Relaxed surfaces of LuVO4 (I41/amd)

Miller indices refer to the conventional cell with roughly a = 7.0 Å, c = 6.2 Å. A slab's termination, or an adsorbate's site, needn't be the most stable one. Unless it was free, the lattice is the bulk crystal's, which may come from another functional.

A (100) slab (6 Lu, 24 O and 6 V atoms), relaxed in r2SCAN+rVV10:
36
Lattice="6.203 0 0 0 6.9909 0 0 0 24.8509" pbc="T T F"
O 2.69 1.748 7.675
O 3.513 5.243 7.675
O 5 0.448 8.81
O 5 3.047 8.81
O 1.203 3.944 8.81
O 1.203 6.543 8.81
V 3.853 1.748 8.856
V 2.35 5.243 8.856
Lu 0.804 1.748 9.001
Lu 5.399 5.243 9.001
O 2.814 1.748 10.243
O 3.389 5.243 10.243
O 0.328 1.748 11.12
O 5.875 5.243 11.12
O 4.351 0.435 12.425
Lu 2.352 1.748 12.425
V 5.43 1.748 12.425
O 4.351 3.06 12.425
O 1.852 3.931 12.425
V 0.773 5.243 12.425
Lu 3.851 5.243 12.425
O 1.852 6.555 12.425
O 0.328 1.748 13.73
O 5.875 5.243 13.73
O 2.814 1.748 14.608
O 3.389 5.243 14.608
Lu 0.804 1.748 15.85
Lu 5.399 5.243 15.85
O 5 0.448 16.041
V 3.853 1.748 15.995
O 5 3.047 16.041
O 1.203 3.944 16.041
V 2.35 5.243 15.995
O 1.203 6.543 16.041
O 2.69 1.748 17.176
O 3.513 5.243 17.176

A (310) slab (10 Lu, 40 O and 10 V atoms), relaxed in r2SCAN+rVV10:
60
Lattice="6.203 0 0 -3.1015 11.0536 0 0 0 27.6738" pbc="T T F"
O 3.616 0.332 7.657
O 1.069 1.596 8.313
V 2.339 0.564 8.749
O -0.372 7.826 8.778
Lu 5.44 0.447 8.973
O -1.802 10.269 9.162
O 1.949 9.434 9.428
O 0.425 4.537 9.906
V 0.77 8.231 9.898
Lu -2.265 8.292 10.034
O 3.372 1.025 10.088
O 1.909 6.991 10.281
O 4.315 6.15 10.535
O -0.332 1.207 10.955
V -0.742 4.942 11.012
Lu 2.312 5 11.155
O -0.265 8.673 11.209
O 4.302 3.702 11.381
O 1.846 2.904 11.803
O 3.444 8.973 12.035
Lu 3.86 1.668 12.14
V 0.77 1.647 12.195
O 0.282 5.408 12.323
O 1.865 0.411 12.614
O 1.257 10.628 12.852
O 2.777 5.677 13.157
Lu -0.743 9.397 13.276
V 2.333 9.387 13.27
O -0.317 2.066 13.429
O 1.253 8.145 13.689
O -1.253 7.33 13.985
O 3.418 2.356 14.245
Lu 0.743 6.078 14.398
V 3.87 6.088 14.403
O 3.426 9.798 14.517
O -1.257 4.847 14.822
O 1.236 4.011 15.06
O -0.282 10.067 15.351
Lu -0.758 2.753 15.534
V 2.331 2.774 15.479
O 2.759 6.502 15.639
O 1.256 1.517 15.871
O 5.002 0.719 16.292
O 0.265 6.802 16.465
Lu -2.312 10.475 16.519
O 3.434 3.214 16.719
V 0.742 10.533 16.662
O 1.888 9.325 17.139
O -1.909 8.484 17.392
O -0.271 3.396 17.586
Lu 2.265 7.183 17.64
V -0.77 7.244 17.776
O -0.425 10.938 17.768
O 4.254 6.041 18.246
O 1.802 5.206 18.512
Lu 3.865 3.975 18.7
V 0.762 3.857 18.925
O 0.372 7.649 18.896
O 2.032 2.825 19.361
O -0.514 4.089 20.017
